Relaxed structures: Ca(001) on C-ended Ti3AlC(001) (antiperovskite structure)

The metal film is strained to fit the substrate, and the learned potential PET-MAD placed it. DFT then relaxed the substrate's upper half and the film's two nearest planes, with the rest of the film rigid.

The substrate's slab alone (16 Al, 16 C and 48 Ti atoms), relaxed in r2SCAN+rVV10:
80
Lattice="8.3208 8.3208 0 -8.3208 8.3208 0 0 0 28.2995" pbc="T T F"
Ti -2.081 2.08 5.5
Ti 2.08 2.08 5.5
Ti -6.241 6.24 5.5
Ti -2.081 6.24 5.5
Ti 2.08 6.24 5.5
Ti 6.24 6.24 5.5
Ti -2.081 10.401 5.5
Ti 2.08 10.401 5.5
Al 0 0 5.611
Al -4.16 4.16 5.611
Al 0 4.16 5.611
Al 4.16 4.161 5.611
Al -4.16 8.321 5.611
Al 0 8.321 5.611
Al 4.16 8.321 5.611
Al 0 12.481 5.611
C -2.08 2.08 7.549
Ti 0 2.08 7.549
C 2.08 2.08 7.549
Ti -2.08 4.16 7.549
Ti 2.08 4.16 7.549
C -6.241 6.24 7.549
Ti -4.16 6.24 7.549
C -2.08 6.24 7.549
Ti 0 6.24 7.549
C 2.08 6.241 7.549
Ti 4.16 6.24 7.549
C 6.24 6.24 7.549
Ti -6.241 8.321 7.549
Ti -2.08 8.321 7.549
Ti 2.08 8.321 7.549
Ti 6.24 8.321 7.549
Ti -4.16 10.401 7.549
C -2.08 10.401 7.549
Ti 0 10.401 7.549
C 2.08 10.401 7.549
Ti 4.16 10.401 7.549
Ti -2.08 12.481 7.549
Ti 2.08 12.481 7.549
Ti 0 14.561 7.549
Al -0.001 0 9.635
Ti -2.081 2.08 9.615
Ti 2.08 2.08 9.615
Al -4.161 4.16 9.635
Al 0 4.16 9.635
Al 4.16 4.16 9.635
Ti -6.241 6.24 9.615
Ti -2.081 6.24 9.615
Ti 2.08 6.24 9.615
Ti 6.24 6.24 9.615
Al -4.161 8.32 9.635
Al -0.001 8.32 9.635
Al 4.16 8.32 9.635
Ti -2.081 10.401 9.615
Ti 2.08 10.401 9.615
Al 0 12.481 9.635
Ti -0.001 2.08 11.549
Ti -2.081 4.16 11.548
Ti 2.079 4.16 11.548
Ti -4.161 6.24 11.549
Ti -0.001 6.24 11.549
Ti 4.16 6.24 11.549
Ti -6.241 8.32 11.548
Ti -2.081 8.32 11.548
Ti 2.079 8.32 11.548
Ti 6.24 8.32 11.548
Ti -4.161 10.401 11.549
Ti -0.001 10.401 11.549
Ti 4.16 10.401 11.549
Ti -2.081 12.481 11.548
Ti 2.079 12.481 11.548
Ti -0.001 14.561 11.549
C -2.081 2.08 11.861
C 2.079 2.08 11.861
C -6.241 6.24 11.861
C -2.081 6.24 11.861
C 2.079 6.24 11.861
C 6.24 6.24 11.861
C -2.081 10.401 11.861
C 2.079 10.401 11.861

The strained film alone (36 Ca atoms), relaxed in r2SCAN+rVV10:
36
Lattice="8.3208 8.3208 0 -8.3208 8.3208 0 0 0 28.2995" pbc="T T F"
Ca -1.018 2.797 14.081
Ca -3.792 5.57 14.081
Ca 1.755 5.57 14.081
Ca -6.566 8.344 14.081
Ca -1.018 8.344 14.081
Ca 4.529 8.344 14.081
Ca -3.792 11.117 14.081
Ca 1.755 11.117 14.081
Ca -1.018 13.891 14.081
Ca 1.752 2.797 16.797
Ca -1.022 5.571 16.797
Ca 4.525 5.571 16.797
Ca -3.795 8.344 16.797
Ca 1.752 8.344 16.797
Ca 7.299 8.344 16.797
Ca -1.022 11.118 16.797
Ca 4.525 11.118 16.797
Ca 1.752 13.891 16.797
Ca -1.022 2.797 19.599
Ca -3.796 5.57 19.599
Ca 1.751 5.57 19.599
Ca -6.569 8.344 19.599
Ca -1.022 8.344 19.599
Ca 4.525 8.344 19.599
Ca -3.796 11.118 19.599
Ca 1.751 11.118 19.599
Ca -1.022 13.891 19.599
Ca 1.751 2.797 22.373
Ca -1.022 5.57 22.373
Ca 4.525 5.57 22.373
Ca -3.796 8.344 22.373
Ca 1.751 8.344 22.373
Ca 7.298 8.344 22.373
Ca -1.022 11.118 22.373
Ca 4.525 11.118 22.373
Ca 1.751 13.891 22.373
